Relaxed crystal structures

ScZr2Te4 (C2/m), relaxed in r2SCAN:
{"group": "C2/m", "cell": {"a": 15.371, "b": 3.988, "c": 7.179, "beta": 117.16}, "sites": [["Sc", "2a", 0, 0, 0], ["Zr", "4i", 0.2508, 0, 0.2951], ["Te", "4i", 0.1085, 0, 0.4507], ["Te", "4i", 0.3665, 0, 0.0344]]}

InZr2S4 (P2/m), relaxed in r2SCAN:
{"group": "P2/m", "cell": {"a": 6.313, "b": 3.632, "c": 7.871, "beta": 92.42}, "sites": [["In", "1a", 0, 0, 0], ["Zr", "1c", 0, 0, 0.5], ["Zr", "1h", 0.5, 0.5, 0.5], ["S", "2m", 0.323, 0, 0.3091], ["S", "2n", 0.1764, 0.5, 0.6922]]}

ZrCoZn (Cmcm), relaxed in r2SCAN:
{"group": "Cmcm", "cell": {"a": 4.011, "b": 8.921, "c": 5.098}, "sites": [["Zr", "4c", 0, 0.2933, 0.25], ["Co", "4c", 0, 0.5968, 0.25], ["Zn", "4a", 0, 0, 0]]}

ZrCoZn (Imma), relaxed in r2SCAN:
{"group": "Imma", "cell": {"a": 5.045, "b": 5.008, "c": 7.264}, "sites": [["Zr", "4e", 0, 0.25, 0.374], ["Zn", "4a", 0, 0, 0], ["Co", "4d", 0.25, 0.25, 0.75]]}

ZrVW (Imma), relaxed in r2SCAN:
{"group": "Imma", "cell": {"a": 5.272, "b": 5.334, "c": 7.453}, "sites": [["Zr", "4e", 0, 0.25, 0.625], ["V", "4a", 0, 0, 0], ["W", "4c", 0.25, 0.25, 0.25]]}

InZr2Te4 (P2/m), relaxed in r2SCAN:
{"group": "P2/m", "cell": {"a": 6.963, "b": 4.016, "c": 8.535, "beta": 91.11}, "sites": [["In", "1a", 0, 0, 0], ["Zr", "1c", 0, 0, 0.5], ["Zr", "1h", 0.5, 0.5, 0.5], ["Te", "2m", 0.3296, 0, 0.2921], ["Te", "2n", 0.1723, 0.5, 0.7096]]}
